Relaxed crystal structures

AcRhIn5 (P4/mmm), relaxed in r2SCAN:
{"group": "P4/mmm", "cell": {"a": 4.779, "c": 7.788}, "sites": [["Ac", "1a", 0, 0, 0], ["Rh", "1b", 0, 0, 0.5], ["In", "1c", 0.5, 0.5, 0], ["In", "4i", 0, 0.5, 0.3137]]}

ScCoAl5 (P4/mmm), relaxed in PBE:
{"group": "P4/mmm", "cell": {"a": 4.124, "c": 6.679}, "sites": [["Sc", "1a", 0, 0, 0], ["Co", "1b", 0, 0, 0.5], ["Al", "1c", 0.5, 0.5, 0], ["Al", "4i", 0, 0.5, 0.305]]}

LuCoAl5 (P4/mmm), relaxed in r2SCAN:
{"group": "P4/mmm", "cell": {"a": 4.138, "c": 6.731}, "sites": [["Lu", "1a", 0, 0, 0], ["Co", "1b", 0, 0, 0.5], ["Al", "1c", 0.5, 0.5, 0], ["Al", "4i", 0, 0.5, 0.3093]]}

LuRhAl5 (P4/mmm), relaxed in PBE:
{"group": "P4/mmm", "cell": {"a": 4.253, "c": 6.858}, "sites": [["Lu", "1a", 0, 0, 0], ["Rh", "1b", 0, 0, 0.5], ["Al", "1c", 0.5, 0.5, 0], ["Al", "4i", 0, 0.5, 0.3017]]}
